Relaxed point defects in WMo2Fe3Ge3 (P3m1)

Each is one defect in a periodic cell, named by the atoms that it adds and removes. Nearby atoms may have rearranged, and its site needn't be the most stable one. Unless it was free, the lattice is the bulk crystal's, which may come from another functional.

One interstitial Fe atom (Fe22Ge21Mo14W7, charge +2, atomic moments summing to 2 μB), relaxed in r2SCAN:
64
Lattice="3.9485 0 -9.671 1.9742 10.2584 0 9.8712 3.4195 0" pbc="T T T"
W 9.859 3.417 -9.666
Fe 5.904 1.12 -8.873
Ge 5.92 5.718 -8.053
Ge 9.87 5.703 -8.067
Ge 13.826 12.547 -8.06
Ge 3.889 2.336 -8.04
Ge 7.953 2.314 -8.023
Ge 7.916 9.039 -8.029
Ge 11.864 9.119 -8.047
Fe 5.923 3.421 -7.261
Fe 5.963 10.282 -7.289
Fe 9.88 10.265 -7.253
Fe 9.899 3.434 -7.249
Fe 7.894 6.821 -7.245
Fe 11.831 6.853 -7.244
Fe 13.826 10.273 -7.25
Mo 3.949 4.57 -6.436
Mo 7.902 4.563 -6.443
Mo 11.846 4.562 -6.449
Mo 5.918 7.979 -6.443
Mo 9.879 7.968 -6.436
Mo 11.859 11.404 -6.441
Mo 7.921 11.399 -6.341
Ge 5.923 3.436 -4.828
Ge 9.87 3.421 -4.831
Ge 3.949 6.842 -4.829
Ge 7.891 6.845 -4.83
Ge 11.85 6.845 -4.827
Ge 5.919 10.26 -4.845
Ge 9.888 10.253 -4.821
Fe 1.982 1.144 -4.056
Fe 3.954 4.561 -4.024
Fe 7.898 4.568 -4.027
Fe 5.922 7.989 -4.031
Fe 9.873 7.98 -4.031
Fe 7.898 11.405 -3.997
Fe 11.85 11.404 -4.026
Mo 3.943 2.276 -3.225
Mo 5.921 5.698 -3.23
Mo 9.866 5.7 -3.242
Mo 3.952 9.114 -3.235
Mo 7.898 9.114 -3.228
Mo 11.848 9.123 -3.233
Mo 9.866 12.535 -3.222
Ge 1.959 1.145 -1.689
Ge 3.953 4.556 -1.611
Ge 7.883 4.571 -1.616
Ge 5.917 7.968 -1.618
Ge 9.864 7.985 -1.626
Ge 7.878 11.4 -1.6
Ge 11.849 11.404 -1.616
Fe 3.908 2.266 -0.773
Fe 1.976 5.73 -0.813
Fe 5.917 5.694 -0.808
Fe 9.872 5.708 -0.802
Fe 3.956 9.13 -0.798
Fe 7.917 9.096 -0.809
Fe 9.834 12.526 -0.821
W 1.951 3.524 -0.028
W 3.948 6.837 -0.005
W 7.89 6.836 -0.001
W 6.003 10.198 -0.015
W 9.868 10.264 -0.004
W 11.763 13.638 -0.048

One interstitial Fe atom (Fe22Ge21Mo14W7, charge +4, atomic moments summing to 4 μB), relaxed in r2SCAN:
64
Lattice="3.9485 0 -9.671 1.9742 10.2584 0 9.8712 3.4195 0" pbc="T T T"
Fe 5.918 1.133 -8.869
Ge 5.916 5.717 -8.051
Ge 9.868 5.705 -8.071
Ge 13.814 12.536 -8.053
Ge 3.879 2.335 -8.027
Ge 7.964 2.327 -8.021
Ge 7.905 9.036 -8.026
Ge 11.86 9.118 -8.049
Fe 5.92 3.412 -7.263
Fe 9.896 3.435 -7.251
Fe 5.956 10.279 -7.282
Fe 9.865 10.27 -7.261
Fe 7.895 6.823 -7.247
Fe 11.828 6.851 -7.242
Fe 13.822 10.269 -7.249
Mo 3.944 4.572 -6.432
Mo 7.902 4.574 -6.438
Mo 11.837 4.56 -6.443
Mo 5.916 7.973 -6.439
Mo 9.883 7.97 -6.435
Mo 11.857 11.395 -6.436
Mo 7.901 11.4 -6.315
Ge 5.926 3.449 -4.826
Ge 9.864 3.418 -4.828
Ge 3.949 6.839 -4.828
Ge 11.849 6.845 -4.823
Ge 7.89 6.85 -4.829
Ge 9.889 10.249 -4.822
Ge 5.913 10.255 -4.831
Fe 1.979 1.143 -4.053
Fe 3.955 4.56 -4.025
Fe 7.902 4.57 -4.029
Fe 5.92 7.988 -4.031
Fe 9.873 7.979 -4.032
Fe 7.905 11.409 -4.01
Fe 11.849 11.402 -4.029
Mo 3.95 2.286 -3.232
Mo 5.922 5.702 -3.232
Mo 9.858 5.703 -3.24
Mo 3.947 9.106 -3.239
Mo 7.897 9.111 -3.229
Mo 11.848 9.119 -3.236
Mo 9.874 12.537 -3.227
Ge 1.967 1.14 -1.703
Ge 3.959 4.566 -1.617
Ge 7.883 4.576 -1.621
Ge 5.914 7.966 -1.621
Ge 9.864 7.981 -1.624
Ge 7.891 11.403 -1.609
Ge 11.85 11.392 -1.622
Fe 3.923 2.274 -0.783
Fe 1.976 5.725 -0.814
Fe 5.921 5.696 -0.808
Fe 9.88 5.694 -0.789
Fe 3.951 9.136 -0.788
Fe 7.915 9.1 -0.81
Fe 9.85 12.532 -0.819
W 5.922 3.424 -0.004
W 1.966 3.535 -0.035
W 3.95 6.833 -0.005
W 7.886 6.837 -0.004
W 6.017 10.198 -0.034
W 9.872 10.262 0
W 11.741 13.618 -0.043

One interstitial Fe atom (Fe22Ge21Mo14W7, charge +3, atomic moments summing to 3 μB), relaxed in r2SCAN:
64
Lattice="3.9485 0 -9.671 1.9742 10.2584 0 9.8712 3.4195 0" pbc="T T T"
W 9.86 3.416 -9.668
Fe 5.887 1.124 -8.882
Ge 5.92 5.712 -8.053
Ge 9.871 5.702 -8.068
Ge 13.828 12.546 -8.056
Ge 3.88 2.342 -8.03
Ge 7.957 2.313 -8.02
Ge 7.921 9.037 -8.021
Ge 11.864 9.12 -8.048
Fe 5.923 3.408 -7.26
Fe 5.975 10.286 -7.285
Fe 13.828 10.271 -7.252
Fe 9.901 3.434 -7.249
Fe 7.893 6.817 -7.248
Fe 11.83 6.854 -7.242
Fe 9.877 10.268 -7.25
Mo 3.948 4.571 -6.434
Mo 7.905 4.562 -6.444
Mo 11.845 4.562 -6.444
Mo 5.921 7.979 -6.445
Mo 9.878 7.967 -6.437
Mo 11.86 11.403 -6.441
Mo 7.917 11.399 -6.319
Ge 5.926 3.447 -4.826
Ge 9.868 3.42 -4.83
Ge 3.948 6.841 -4.831
Ge 7.889 6.844 -4.833
Ge 11.849 6.846 -4.824
Ge 9.895 10.249 -4.819
Ge 5.913 10.256 -4.837
Fe 1.981 1.144 -4.053
Fe 3.955 4.56 -4.024
Fe 7.9 4.567 -4.026
Fe 5.921 7.988 -4.032
Fe 9.87 7.98 -4.03
Fe 7.903 11.406 -4.014
Fe 11.852 11.404 -4.022
Mo 3.95 2.285 -3.229
Mo 5.921 5.699 -3.231
Mo 9.858 5.704 -3.244
Mo 3.949 9.108 -3.238
Mo 7.896 9.111 -3.231
Mo 11.848 9.122 -3.233
Mo 9.87 12.536 -3.224
Ge 1.964 1.144 -1.705
Ge 3.956 4.56 -1.61
Ge 7.879 4.574 -1.617
Ge 5.913 7.966 -1.621
Ge 9.861 7.986 -1.624
Ge 7.882 11.402 -1.609
Ge 11.852 11.4 -1.614
Fe 3.913 2.266 -0.777
Fe 1.974 5.728 -0.813
Fe 5.917 5.696 -0.807
Fe 9.873 5.703 -0.797
Fe 3.957 9.14 -0.787
Fe 7.909 9.1 -0.81
Fe 9.838 12.527 -0.823
W 1.957 3.528 -0.032
W 3.95 6.836 -0.002
W 7.885 6.838 -0.004
W 6.01 10.199 -0.023
W 9.868 10.265 -0.003
W 11.749 13.629 -0.049

One interstitial Ge atom (Fe21Ge22Mo14W7, charge +3, atomic moments summing to 1 μB), loosely relaxed in r2SCAN:
64
Lattice="3.9485 0 -9.671 1.9742 10.2584 0 9.8712 3.4195 0" pbc="T T T"
Ge 7.89 9.123 -8.234
Ge 3.939 2.284 -8.081
Ge 7.899 2.283 -8.086
Ge 5.917 5.693 -8.091
Ge 9.85 5.7 -8.082
Ge 11.843 9.121 -8.08
Ge 13.805 12.56 -8.084
Fe 5.921 3.448 -7.268
Fe 9.861 3.429 -7.265
Fe 11.855 6.821 -7.268
Fe 9.856 10.256 -7.251
Fe 13.793 10.257 -7.273
Fe 7.882 6.87 -7.248
Fe 5.937 10.253 -7.25
Mo 5.914 1.239 -6.478
Mo 7.891 4.547 -6.464
Mo 3.939 4.56 -6.453
Mo 11.82 4.565 -6.461
Mo 5.806 7.915 -6.499
Mo 9.956 7.945 -6.487
Mo 11.844 11.409 -6.465
Ge 7.867 9.099 -5.658
Ge 5.908 3.437 -4.827
Ge 9.862 3.426 -4.839
Ge 7.9 6.681 -4.784
Ge 3.938 6.834 -4.826
Ge 11.846 6.849 -4.826
Ge 9.991 10.334 -4.788
Ge 5.79 10.358 -4.785
Fe 5.957 7.994 -4.064
Fe 1.926 1.184 -4.016
Fe 7.883 4.511 -4.011
Fe 3.943 4.569 -4.022
Fe 9.851 8.002 -4.039
Fe 7.885 11.394 -4.044
Fe 11.885 11.421 -4.021
Mo 3.939 2.301 -3.215
Mo 7.894 2.285 -3.219
Mo 5.907 5.688 -3.22
Mo 9.869 5.696 -3.211
Mo 3.94 9.123 -3.238
Mo 11.85 9.118 -3.218
Mo 7.898 9.122 -3.122
Ge 1.97 1.146 -1.606
Ge 3.941 4.561 -1.6
Ge 7.882 4.565 -1.603
Ge 5.908 7.976 -1.616
Ge 9.876 7.975 -1.597
Ge 7.895 11.423 -1.606
Ge 11.833 11.402 -1.609
Fe 3.943 9.12 -0.862
Fe 3.948 2.283 -0.812
Fe 1.97 5.7 -0.815
Fe 5.911 5.705 -0.813
Fe 9.863 5.701 -0.808
Fe 7.892 9.125 -0.797
Fe 9.864 12.546 -0.805
W 1.968 3.419 -0.012
W 5.915 3.425 -0.006
W 9.855 3.426 -0.019
W 3.939 6.831 -0.022
W 7.887 6.832 -0.009
W 5.927 10.269 -0.019
W 9.863 10.261 -0.009

W in place of one Fe atom (Fe20Ge21Mo14W8, charge +2), loosely relaxed in r2SCAN:
63
Lattice="3.9485 0 -9.671 1.9742 10.2584 0 9.8712 3.4195 0" pbc="T T T"
W 3.946 0.004 -9.65
W 9.867 3.424 -9.654
W 7.9 6.829 -9.658
W 11.843 6.857 -9.67
W 9.858 10.256 -9.656
W 13.825 10.257 -9.654
Ge 3.926 2.314 -8.078
Ge 7.898 2.287 -8.061
Ge 5.915 5.718 -8.062
Ge 9.874 5.695 -8.067
Ge 7.902 9.088 -8.065
Ge 11.836 9.126 -8.068
Ge 13.82 12.548 -8.043
Fe 9.869 3.428 -7.254
Fe 5.914 3.452 -7.294
Fe 11.843 6.838 -7.257
Fe 9.885 10.245 -7.28
Fe 5.938 10.278 -7.274
Fe 13.815 10.278 -7.252
Fe 7.891 6.833 -7.243
Mo 5.896 1.13 -6.557
Mo 3.906 4.591 -6.476
Mo 7.885 4.559 -6.466
Mo 9.868 7.945 -6.462
Mo 11.84 11.397 -6.455
Mo 11.846 4.563 -6.448
Mo 5.917 7.983 -6.44
Ge 9.885 3.433 -4.874
Ge 5.817 3.58 -4.93
Ge 9.941 10.152 -4.888
Ge 7.89 6.832 -4.832
Ge 11.841 6.841 -4.85
Ge 3.939 6.862 -4.838
Ge 5.931 10.274 -4.822
Fe 1.965 1.154 -4.02
Fe 7.866 4.549 -4.015
Fe 3.911 4.613 -4.02
Fe 9.88 7.939 -4.027
Fe 5.917 7.984 -4.013
Fe 11.862 11.399 -4.002
W 8.05 11.538 -4.021
Mo 3.866 2.309 -3.196
Mo 5.894 5.723 -3.215
Mo 9.848 5.69 -3.229
Mo 3.947 9.121 -3.219
Mo 7.885 9.076 -3.215
Mo 11.844 9.099 -3.214
Mo 8.168 2.405 -3.076
Ge 1.958 1.135 -1.585
Ge 3.947 4.567 -1.588
Ge 7.87 4.614 -1.563
Ge 5.913 7.99 -1.581
Ge 9.869 7.982 -1.603
Ge 7.883 11.399 -1.512
Ge 11.894 11.356 -1.549
Fe 3.938 2.291 -0.779
Fe 1.971 5.697 -0.793
Fe 5.911 5.71 -0.798
Fe 9.862 5.707 -0.807
Fe 3.959 9.124 -0.797
Fe 7.9 9.117 -0.788
Fe 9.919 12.562 -0.765
W 1.967 3.421 -0.001

W in place of one Ge atom (Fe21Ge20Mo14W8, charge -2), loosely relaxed in r2SCAN:
63
Lattice="3.9485 0 -9.671 1.9742 10.2584 0 9.8712 3.4195 0" pbc="T T T"
W 11.82 6.835 -9.667
W 5.942 3.437 -9.645
Ge 7.918 2.282 -8.069
Ge 5.935 5.73 -8.07
Ge 9.849 5.697 -8.08
Ge 7.892 9.128 -8.061
Ge 11.837 9.119 -8.07
Ge 13.799 12.516 -8.074
W 3.986 2.296 -7.999
Fe 9.878 3.415 -7.264
Fe 11.791 6.843 -7.269
Fe 7.901 6.861 -7.263
Fe 5.895 10.201 -7.281
Fe 9.878 10.267 -7.267
Fe 13.811 10.253 -7.272
Fe 6.039 3.499 -7.234
Mo 5.922 1.172 -6.471
Mo 3.978 4.556 -6.464
Mo 11.823 4.551 -6.463
Mo 7.924 4.581 -6.436
Mo 5.917 7.969 -6.441
Mo 9.858 7.993 -6.446
Mo 11.839 11.39 -6.447
Ge 11.844 6.849 -4.856
Ge 5.922 10.261 -4.856
Ge 5.938 3.429 -4.829
Ge 9.863 3.415 -4.833
Ge 3.944 6.846 -4.834
Ge 7.897 6.849 -4.831
Ge 9.867 10.26 -4.829
Fe 1.967 1.145 -4.026
Fe 3.948 4.557 -4.032
Fe 7.899 4.568 -4.008
Fe 5.922 7.987 -4.026
Fe 9.873 7.977 -4.02
Fe 7.891 11.406 -4.025
Fe 11.841 11.4 -4.029
Mo 3.944 2.281 -3.251
Mo 5.924 5.702 -3.231
Mo 9.878 5.693 -3.243
Mo 3.944 9.127 -3.23
Mo 7.893 9.122 -3.231
Mo 11.848 9.111 -3.233
Mo 9.866 12.533 -3.231
Ge 1.961 1.155 -1.602
Ge 3.949 4.556 -1.619
Ge 7.892 4.558 -1.605
Ge 5.915 7.984 -1.613
Ge 9.868 7.966 -1.606
Ge 7.884 11.401 -1.611
Ge 11.835 11.392 -1.617
Fe 3.948 2.278 -0.81
Fe 1.973 5.703 -0.814
Fe 5.911 5.696 -0.817
Fe 9.852 5.692 -0.769
Fe 3.946 9.12 -0.815
Fe 7.893 9.122 -0.815
Fe 9.856 12.529 -0.813
W 5.921 3.417 -0.006
W 3.944 6.844 -0.009
W 9.862 10.241 -0.005
W 5.911 10.262 -0.007
W 11.827 13.652 -0.001

W in place of one Ge atom (Fe21Ge20Mo14W8, charge +1, atomic moments summing to 1 μB), loosely relaxed in r2SCAN:
63
Lattice="3.9485 0 -9.671 1.9742 10.2584 0 9.8712 3.4195 0" pbc="T T T"
W 9.869 3.419 -9.663
W 7.893 6.839 -9.669
W 9.868 10.257 -9.665
W 13.818 10.255 -9.664
Ge 7.901 2.269 -8.063
Ge 5.926 5.694 -8.061
Ge 9.861 5.697 -8.07
Ge 7.889 9.124 -8.059
Ge 11.853 9.12 -8.063
Ge 13.822 12.551 -8.053
W 3.944 2.3 -8.036
Fe 5.889 3.373 -7.272
Fe 11.871 6.811 -7.29
Fe 5.941 10.342 -7.272
Fe 9.857 3.42 -7.241
Fe 7.893 6.839 -7.238
Fe 9.886 10.242 -7.24
Fe 13.834 10.274 -7.241
Mo 11.791 4.538 -6.407
Mo 3.95 4.609 -6.413
Mo 7.919 4.57 -6.428
Mo 5.915 7.956 -6.426
Mo 9.847 7.99 -6.434
Mo 7.956 11.369 -6.399
Mo 11.846 11.396 -6.434
Ge 5.925 3.425 -4.834
Ge 9.848 3.402 -4.809
Ge 7.889 6.848 -4.818
Ge 11.849 6.845 -4.844
Ge 3.94 6.865 -4.805
Ge 9.89 10.249 -4.801
Ge 5.916 10.273 -4.834
Fe 1.955 1.15 -4.011
Fe 3.947 4.567 -4.025
Fe 7.897 4.569 -4.021
Fe 5.923 7.99 -4.033
Fe 9.872 7.968 -4.026
Fe 7.902 11.401 -4.011
Fe 11.841 11.402 -4.018
Mo 3.948 2.283 -3.229
Mo 5.925 5.704 -3.226
Mo 9.871 5.699 -3.248
Mo 3.941 9.129 -3.219
Mo 7.894 9.122 -3.218
Mo 11.85 9.108 -3.22
Mo 9.865 12.534 -3.214
Ge 1.964 1.15 -1.59
Ge 3.964 4.565 -1.616
Ge 7.9 4.564 -1.596
Ge 5.902 7.994 -1.621
Ge 9.867 7.976 -1.596
Ge 7.893 11.405 -1.595
Ge 11.839 11.383 -1.612
Fe 3.954 2.28 -0.805
Fe 1.979 5.702 -0.803
Fe 5.911 5.702 -0.813
Fe 3.948 9.118 -0.804
Fe 7.892 9.128 -0.81
Fe 9.867 12.535 -0.796
Fe 9.857 5.706 -0.703
W 2.023 3.443 -0.023
W 7.836 6.867 -0.029
W 11.842 13.634 -0.021

W in place of one Ge atom (Fe21Ge20Mo14W8, charge -1, atomic moments summing to 1 μB), relaxed in r2SCAN:
63
Lattice="3.9485 0 -9.671 1.9742 10.2584 0 9.8712 3.4195 0" pbc="T T T"
W 5.958 3.436 -9.668
Ge 7.918 2.275 -8.073
Ge 5.931 5.714 -8.073
Ge 9.845 5.693 -8.084
Ge 7.893 9.125 -8.064
Ge 11.845 9.121 -8.07
Ge 13.815 12.532 -8.069
W 3.96 2.31 -8.01
Fe 5.999 3.449 -7.253
Fe 9.875 3.414 -7.262
Fe 7.891 6.849 -7.258
Fe 11.792 6.835 -7.282
Fe 5.924 10.264 -7.283
Fe 9.887 10.257 -7.26
Fe 13.826 10.261 -7.265
Mo 3.963 4.57 -6.454
Mo 7.921 4.576 -6.436
Mo 11.803 4.553 -6.447
Mo 5.916 7.957 -6.435
Mo 9.853 7.99 -6.444
Mo 7.934 11.403 -6.444
Mo 11.845 11.393 -6.445
Ge 11.843 6.85 -4.855
Ge 5.919 10.268 -4.855
Ge 5.934 3.428 -4.837
Ge 9.857 3.411 -4.828
Ge 7.892 6.849 -4.83
Ge 3.942 6.851 -4.826
Ge 9.878 10.255 -4.82
Fe 1.96 1.151 -4.022
Fe 3.946 4.557 -4.036
Fe 7.898 4.568 -4.014
Fe 5.921 7.99 -4.032
Fe 9.871 7.972 -4.023
Fe 7.899 11.404 -4.023
Fe 11.842 11.402 -4.028
Mo 3.947 2.281 -3.248
Mo 5.924 5.702 -3.233
Mo 9.873 5.697 -3.247
Mo 3.943 9.13 -3.231
Mo 7.893 9.122 -3.229
Mo 11.849 9.109 -3.232
Mo 9.866 12.534 -3.227
Ge 1.961 1.154 -1.601
Ge 3.954 4.557 -1.626
Ge 7.896 4.562 -1.603
Ge 5.909 7.988 -1.622
Ge 9.865 7.968 -1.602
Ge 7.889 11.403 -1.609
Ge 11.838 11.39 -1.618
Fe 3.951 2.277 -0.815
Fe 1.975 5.702 -0.815
Fe 5.907 5.697 -0.824
Fe 3.948 9.12 -0.815
Fe 7.89 9.126 -0.818
Fe 9.863 12.532 -0.809
Fe 9.851 5.699 -0.736
W 5.923 3.416 -0.006
W 3.942 6.84 -0.012
W 7.849 6.85 -0.008
W 9.865 10.244 -0.007
W 5.917 10.26 -0.006
W 11.837 13.648 -0.013

Mo in place of one Fe atom (Fe20Ge21Mo15W7, charge +2), loosely relaxed in r2SCAN:
63
Lattice="3.9485 0 -9.671 1.9742 10.2584 0 9.8712 3.4195 0" pbc="T T T"
W 3.951 0.003 -9.653
W 9.869 3.418 -9.655
W 7.904 6.826 -9.657
W 9.862 10.257 -9.657
W 13.827 10.255 -9.655
Ge 3.925 2.313 -8.08
Ge 7.895 2.282 -8.061
Ge 5.915 5.717 -8.063
Ge 9.875 5.692 -8.067
Ge 7.906 9.087 -8.067
Ge 11.833 9.126 -8.072
Ge 13.821 12.547 -8.043
Fe 9.87 3.425 -7.254
Fe 5.912 3.45 -7.296
Fe 11.839 6.838 -7.259
Fe 9.884 10.245 -7.272
Fe 5.94 10.278 -7.276
Fe 13.814 10.278 -7.253
Fe 7.891 6.831 -7.243
Mo 5.888 1.125 -6.552
Mo 3.897 4.594 -6.482
Mo 7.888 4.555 -6.47
Mo 9.865 7.947 -6.459
Mo 11.84 11.396 -6.452
Mo 11.845 4.562 -6.449
Mo 5.921 7.983 -6.441
Ge 9.883 3.428 -4.869
Ge 5.807 3.611 -4.947
Ge 9.948 10.156 -4.877
Ge 7.887 6.831 -4.828
Ge 11.836 6.843 -4.85
Ge 3.944 6.863 -4.839
Ge 5.931 10.275 -4.826
Fe 1.967 1.156 -4.019
Fe 7.857 4.537 -4.019
Fe 3.908 4.612 -4.021
Fe 9.873 7.944 -4.025
Fe 5.921 7.99 -4.014
Fe 11.868 11.396 -3.997
Mo 8.056 11.577 -4.032
Mo 3.864 2.304 -3.204
Mo 5.892 5.724 -3.211
Mo 9.843 5.686 -3.23
Mo 3.955 9.122 -3.219
Mo 7.89 9.096 -3.222
Mo 11.844 9.098 -3.211
Mo 10.145 12.639 -3.069
Ge 1.96 1.135 -1.585
Ge 3.947 4.563 -1.589
Ge 7.871 4.607 -1.567
Ge 5.92 7.989 -1.584
Ge 9.866 7.981 -1.604
Ge 7.892 11.397 -1.515
Ge 11.903 11.352 -1.546
Fe 3.942 2.287 -0.783
Fe 1.972 5.693 -0.792
Fe 5.912 5.706 -0.799
Fe 9.861 5.705 -0.811
Fe 3.962 9.122 -0.798
Fe 7.9 9.121 -0.792
Fe 9.924 12.557 -0.765
W 1.967 3.418 -0.004
W 7.893 6.853 -0.001

Mo in place of one Fe atom (Fe20Ge21Mo15W7, charge +1, atomic moments summing to 1 μB), loosely relaxed in r2SCAN:
63
Lattice="3.9485 0 -9.671 1.9742 10.2584 0 9.8712 3.4195 0" pbc="T T T"
W 3.946 0.003 -9.661
W 5.918 3.42 -9.665
W 9.869 3.424 -9.657
W 7.899 6.834 -9.662
W 11.843 6.849 -9.667
W 9.866 10.258 -9.656
W 13.824 10.259 -9.659
Ge 3.924 2.316 -8.072
Ge 7.894 2.287 -8.053
Ge 5.917 5.715 -8.062
Ge 9.87 5.699 -8.065
Ge 7.909 9.089 -8.071
Ge 11.843 9.122 -8.061
Ge 13.814 12.547 -8.054
Fe 9.868 3.429 -7.252
Fe 5.914 3.453 -7.277
Fe 11.842 6.838 -7.253
Fe 9.889 10.245 -7.28
Fe 5.934 10.271 -7.291
Fe 13.817 10.276 -7.253
Fe 7.892 6.839 -7.249
Mo 5.884 1.12 -6.57
Mo 3.921 4.585 -6.461
Mo 11.837 4.561 -6.451
Mo 9.873 7.956 -6.454
Mo 11.843 11.401 -6.45
Mo 7.889 4.566 -6.449
Mo 5.918 7.984 -6.449
Ge 5.86 3.578 -4.88
Ge 9.971 10.163 -4.864
Ge 9.87 3.433 -4.847
Ge 11.848 6.844 -4.842
Ge 3.944 6.86 -4.838
Ge 7.892 6.852 -4.835
Ge 5.891 10.255 -4.841
Mo 8.003 11.484 -4.068
Fe 1.962 1.152 -4.028
Fe 3.924 4.609 -4.021
Fe 7.894 4.592 -4.016
Fe 9.886 7.945 -4.021
Fe 5.913 7.98 -4.021
Fe 11.876 11.41 -4.003
Mo 3.882 2.308 -3.199
Mo 5.912 5.731 -3.215
Mo 9.855 5.698 -3.224
Mo 3.958 9.125 -3.222
Mo 7.895 9.078 -3.21
Mo 11.857 9.099 -3.21
Mo 8.037 2.354 -3.117
Ge 1.962 1.141 -1.591
Ge 3.951 4.566 -1.591
Ge 7.879 4.604 -1.582
Ge 5.92 7.989 -1.585
Ge 9.872 7.982 -1.598
Ge 11.879 11.37 -1.571
Ge 7.889 11.399 -1.534
Fe 3.944 2.292 -0.775
Fe 1.973 5.7 -0.791
Fe 5.916 5.704 -0.797
Fe 9.865 5.707 -0.798
Fe 3.957 9.121 -0.798
Fe 7.905 9.116 -0.778
Fe 9.916 12.563 -0.786

Mo in place of one Ge atom (Fe21Ge20Mo15W7, charge -2), relaxed in r2SCAN:
63
Lattice="3.9485 0 -9.671 1.9742 10.2584 0 9.8712 3.4195 0" pbc="T T T"
W 5.947 3.44 -9.641
Ge 7.921 2.281 -8.069
Ge 5.935 5.732 -8.07
Ge 9.847 5.696 -8.081
Ge 7.89 9.133 -8.061
Ge 11.839 9.116 -8.071
Ge 13.8 12.514 -8.076
Mo 3.991 2.299 -7.987
Fe 9.881 3.413 -7.265
Fe 11.788 6.839 -7.276
Fe 7.901 6.865 -7.264
Fe 5.892 10.205 -7.285
Fe 9.879 10.267 -7.268
Fe 13.811 10.252 -7.273
Fe 6.057 3.507 -7.23
Mo 5.928 1.177 -6.472
Mo 11.815 4.546 -6.464
Mo 3.982 4.557 -6.466
Mo 7.928 4.583 -6.434
Mo 5.918 7.97 -6.442
Mo 9.857 7.993 -6.447
Mo 11.841 11.389 -6.448
Ge 11.846 6.847 -4.861
Ge 5.921 10.265 -4.86
Ge 5.938 3.429 -4.828
Ge 9.862 3.414 -4.832
Ge 3.944 6.845 -4.834
Ge 7.897 6.85 -4.831
Ge 9.867 10.26 -4.83
Fe 1.964 1.146 -4.023
Fe 3.949 4.556 -4.033
Fe 7.899 4.569 -4.003
Fe 5.923 7.99 -4.028
Fe 9.874 7.975 -4.019
Fe 7.891 11.406 -4.027
Fe 11.842 11.4 -4.029
Mo 3.941 2.281 -3.25
Mo 5.923 5.704 -3.23
Mo 9.877 5.693 -3.243
Mo 3.944 9.127 -3.232
Mo 7.893 9.122 -3.231
Mo 11.847 9.108 -3.235
Mo 9.865 12.532 -3.231
Ge 1.958 1.157 -1.596
Ge 3.948 4.556 -1.621
Ge 7.893 4.559 -1.6
Ge 5.913 7.984 -1.616
Ge 9.867 7.962 -1.601
Ge 7.883 11.4 -1.613
Ge 11.836 11.39 -1.619
Fe 3.949 2.279 -0.81
Fe 1.972 5.702 -0.813
Fe 5.908 5.695 -0.819
Fe 3.946 9.119 -0.816
Fe 7.891 9.123 -0.817
Fe 9.855 12.526 -0.816
Fe 9.848 5.691 -0.749
W 5.921 3.415 -0.008
W 3.943 6.845 -0.01
W 7.862 6.837 0
W 9.86 10.241 -0.008
W 5.911 10.261 -0.008
W 11.824 13.644 -0.004

Mo in place of one Ge atom (Fe21Ge20Mo15W7, charge +1, atomic moments summing to 1 μB), loosely relaxed in r2SCAN:
63
Lattice="3.9485 0 -9.671 1.9742 10.2584 0 9.8712 3.4195 0" pbc="T T T"
Ge 7.901 2.267 -8.074
Ge 5.924 5.693 -8.072
Ge 9.861 5.696 -8.082
Ge 7.887 9.125 -8.069
Ge 11.855 9.116 -8.072
Ge 13.823 12.553 -8.064
Mo 3.946 2.304 -8.042
Fe 5.894 3.373 -7.282
Fe 9.855 3.419 -7.251
Fe 11.867 6.809 -7.3
Fe 9.887 10.24 -7.251
Fe 5.939 10.345 -7.282
Fe 13.834 10.274 -7.252
Fe 7.892 6.839 -7.249
Mo 11.786 4.536 -6.415
Mo 3.951 4.61 -6.423
Mo 7.92 4.571 -6.438
Mo 5.914 7.957 -6.437
Mo 9.846 7.989 -6.444
Mo 7.961 11.368 -6.407
Mo 11.846 11.395 -6.444
Ge 11.85 6.844 -4.855
Ge 5.924 3.422 -4.847
Ge 9.847 3.401 -4.818
Ge 7.889 6.849 -4.829
Ge 3.94 6.865 -4.815
Ge 9.891 10.248 -4.81
Ge 5.916 10.275 -4.845
Fe 1.954 1.15 -4.018
Fe 3.947 4.566 -4.036
Fe 7.897 4.569 -4.031
Fe 5.923 7.992 -4.044
Fe 9.872 7.967 -4.034
Fe 7.903 11.401 -4.02
Fe 11.841 11.401 -4.028
Mo 9.87 5.699 -3.257
Mo 3.948 2.282 -3.238
Mo 5.926 5.704 -3.237
Mo 3.941 9.13 -3.229
Mo 7.894 9.122 -3.229
Mo 11.85 9.107 -3.231
Mo 9.864 12.534 -3.224
Ge 1.963 1.15 -1.598
Ge 3.965 4.565 -1.628
Ge 7.902 4.565 -1.604
Ge 5.9 7.995 -1.633
Ge 9.866 7.976 -1.604
Ge 7.893 11.405 -1.605
Ge 11.84 11.382 -1.623
Fe 3.955 2.28 -0.816
Fe 1.979 5.703 -0.814
Fe 5.91 5.702 -0.825
Fe 3.947 9.118 -0.814
Fe 7.891 9.129 -0.82
Fe 9.868 12.535 -0.806
Fe 9.858 5.708 -0.708
W 2.027 3.445 -0.036
W 5.922 3.419 -0.003
W 3.943 6.838 -0.009
W 7.832 6.868 -0.042
W 5.919 10.257 -0.004
W 9.87 10.255 -0.003
W 11.842 13.631 -0.033
